Crystal record: FrRb2NbTe4 (I-42m)

This crystal was derived from FrRb2TaTe4 (I-42m; itself a constructed crystal) by replacing Ta by Nb.

Method
HSE06: hybrid DFT (VASP), gave the structure
r2SCAN: meta-GGA DFT (VASP), relaxed for itself
PET-MAD-S 1.6: machine-learned potential, relaxed for itself
LAK: meta-GGA DFT (VASP), at the HSE06 geometry

Computing times, on virtual CPUs of a shared Intel Xeon server
Method | k-points | One run
HSE06 (VASP) | 2×2×2 | 5.5 min on 4 CPUs
r2SCAN (VASP) | 4×4×4 | 5.5 min on 2 CPUs
LAK (VASP) | 4×4×4 | 14 min on 1 CPU
DSH (VASP) | 2×2×2 | 8.8 min on 2 CPUs
PET-MAD-S 1.6 | n/a | under 1 s on 1 CPU
One run is the wall time to compute the 8-atom cell from scratch, at fixed geometry with those k-points, plus any analysis of its bands, orbitals and charges, which differs between methods. One run of DSH (VASP) leaves out the run for its permittivity. Semilocal runs correct the energies, forces and stresses of HSE06 (VASP) for a coarse k-mesh, and a single run's time leaves them out.

Spin-orbit coupling is left out of the properties listed below, though the crystal holds Te. The HSE06 k-mesh is coarse, which can put its gap about 0.05 eV off.

Properties
Property | HSE06 | r2SCAN | PET-MAD-S 1.6 | LAK
Band gap (eV) | 1.86 | 1.40 | n/a | 1.44
Formation energy (eV/atom) | −0.896 | −0.979 | −0.997 | n/a
Volume per atom (Å³) | 46.92 | 46.38 | 45.92 | n/a
Harmonic-mean electron mass (m_e) | 0.803 | 0.834 | n/a | 0.785
Harmonic-mean hole mass (m_e) | 0.92 | 0.91 | n/a | 0.91

In HSE06 the gap is direct; the valence edge is mainly Te p; the conduction edge is mainly Nb d. SOGGA11 in the program VASP disagrees on the volume per atom, giving 60.33 Å³. The hybrid DSH in the program VASP disagrees on the band gap, giving 2.56 eV.

Stability
At 0 K, PET-MAD-S 1.6 finds almost no stiffness against one strain.

Structure
The crystal is tetragonal (I-42m). Its primitive cell in extended XYZ format, in Å:
8
Lattice="-4.4588 4.4588 4.7198 4.4588 -4.4588 4.7198 4.4588 4.4588 -4.7198" pbc="T T T"
Rb 0 4.459 0
Rb 4.459 0 0
Te 1.512 1.512 3.216
Te 1.512 -1.512 6.224
Te 2.946 2.946 -1.504
Te -1.512 1.512 6.224
Nb 0 0 4.72
Fr 0 0 0

Fr has 4 Te at 3.86 Å; Rb has 4 Te at 3.64 Å; Nb has 4 Te at 2.61 Å.